Relaxed surfaces of LaNiBC (P4/nmm)

Miller indices refer to the conventional cell with roughly a = 3.8 Å, c = 7.5 Å. A slab's termination, or an adsorbate's site, needn't be the most stable one. Unless it was free, the lattice is the bulk crystal's, which may come from another functional.

A (001) slab with H added as an adsorbate (B4C4HLa4Ni4), relaxed in RPBE with the first 10 atoms held:
17
Lattice="3.8446 3.8446 0 -3.8446 3.8446 0 0 0 20.713" pbc="T T F"
La 0.961 0.961 6.616
C -0.961 2.883 6.62
C 2.883 2.883 6.62
La 0.961 4.806 6.616
B -0.961 2.883 8.113
B 2.883 2.883 8.113
Ni -0.961 0.961 9.106
Ni -2.883 2.883 9.106
Ni 0.961 2.883 9.106
Ni -0.961 4.806 9.106
B 0.961 4.794 10.072
B 0.961 0.986 10.186
La -0.989 2.861 11.471
La -0.933 6.706 11.471
C 0.961 4.732 11.557
C -2.883 4.684 11.724
H 0.961 1.531 12.605

A (001) slab with H added as an adsorbate (B4C4HLa4Ni4), relaxed in RPBE with the first 10 atoms held:
17
Lattice="3.8446 3.8446 0 -3.8446 3.8446 0 0 0 20.713" pbc="T T F"
La 0.961 0.961 6.616
C -0.961 2.883 6.62
C 2.883 2.883 6.62
La 0.961 4.806 6.616
B -0.961 2.883 8.113
B 2.883 2.883 8.113
Ni -0.961 0.961 9.106
Ni -2.883 2.883 9.106
Ni 0.961 2.883 9.106
Ni -0.961 4.806 9.106
B 0.961 4.806 10.093
B 0.961 0.961 10.226
La -0.961 2.883 11.447
La 2.883 2.883 11.447
C 0.961 4.806 11.578
C 0.961 0.961 11.73
H 0.961 0.961 12.827
